Trigonal SrZnNBr from first principles

This crystal was modelled from SrCaNI (R-3m; itself a constructed crystal) by replacing I by Br, then replacing Ca by Zn.

Our DFT code relaxed the cell in r2SCAN, with our DFT code's soft PAW datasets, plane waves to 500 eV, Gaussian smearing of 0.02 eV. That geometry also served for the hybrid HSE06 (VASP). A copy was also relaxed with PBEsol (our DFT code) and the machine-learned potential PET-MAD-S 1.6+D3(BJ).

Computing times, on virtual CPUs of a shared Intel Xeon server
Method | k-points | One run
r2SCAN (our DFT code) | 7×7×7 | 67 s on 1 CPU
PBEsol (our DFT code) | 7×7×7 | 43 s on 1 CPU
r2SCAN+D3(BJ) (our DFT code) | 7×7×7 | 33 s on 1 CPU
TASK (VASP) | 7×7×7 | not given
DD-PBE0 (VASP) | 4×4×4 | not given
HSE06 (VASP) | 4×4×4 | not given
PET-MAD-S 1.6+D3(BJ) | n/a | under 1 s on 1 CPU
One run is the wall time to compute the 8-atom cell from scratch, at fixed geometry with those k-points, plus any analysis of its bands, orbitals and charges, which differs between methods. One run of DD-PBE0 (VASP) leaves out the run for its permittivity.

A machine-learned potential finds that this structure, once disturbed, distorts and gains at least 79 meV per atom. The formation energy's elemental references include the Br2 molecule.

Band gap (eV): r2SCAN gives 1.76, HSE06 gives 2.37, PBEsol gives 1.34
Formation energy (eV/atom): r2SCAN gives −0.846, PBEsol gives −0.761, PET-MAD-S 1.6+D3(BJ) gives −0.960
Volume per atom (Å³): r2SCAN gives 18.85, PBEsol gives 18.27, PET-MAD-S 1.6+D3(BJ) gives 18.54
Bulk modulus (GPa): PBEsol gives 69
Harmonic-mean electron mass (m_e): r2SCAN gives 0.201, PBEsol gives 0.178
Long-wavelength refractive index: r2SCAN gives 2.42, PBEsol gives 2.59
Shear modulus (GPa): PBEsol gives 14

In r2SCAN the gap is indirect; the valence edge is mainly N p and Br p; the conduction edge is mainly Sr s, N s and Zn s.

At 0 K, r2SCAN finds it unstable, with imaginary vibration at the zone centre (down to 56i cm⁻¹).

Trigonal, R-3m (No. 166, hexagonal axes), with a = 3.629 Å, c = 39.675 Å
N 6c (0, 0, 0.2612)
Zn 6c (0, 0, 0.3834)
Sr 6c (0, 0, 0.1056)
Br 3a (0, 0, 0), 3b (0, 0, 1/2)

Sr has 3 Br at 3.20 and 3 N at 2.48 Å; Zn has 3 Br at 2.89 and 3 N at 2.27 Å.